Relaxed structures from a DFT study of a free-standing (111) film of 2 cation layers cut from cubic (fluorite, Fm-3m) CeO2; bare

They can include metastable forms, forms that only their symmetry keeps from distorting, and reference structures, such as a clean host or a free molecule. Many lattices were held, and may come from another functional. Learned potentials proposed many of the starting structures, and made any amorphous part.

A film (8 Ce and 16 O atoms), relaxed in r2SCAN+rVV10:
24
Lattice="7.6747 0 0 3.8374 6.6465 0 0 0 18.6" pbc="T T F"
O 0.001 0 6.997
O 3.838 0 6.997
O 1.92 3.323 6.997
O 5.757 3.323 6.997
Ce 1.919 1.108 7.754
Ce 5.757 1.108 7.754
Ce 3.838 4.432 7.754
Ce 7.675 4.432 7.754
O 3.838 2.216 8.559
O 7.676 2.216 8.559
O 5.757 5.539 8.559
O 9.594 5.539 8.559
O 1.919 1.108 10.041
O 5.757 1.108 10.042
O 3.838 4.431 10.041
O 7.675 4.431 10.042
Ce 3.838 2.216 10.845
Ce 7.676 2.216 10.845
Ce 5.757 5.539 10.845
Ce 9.594 5.539 10.845
O 0.001 0 11.603
O 3.838 0.001 11.603
O 1.919 3.324 11.603
O 5.757 3.324 11.603
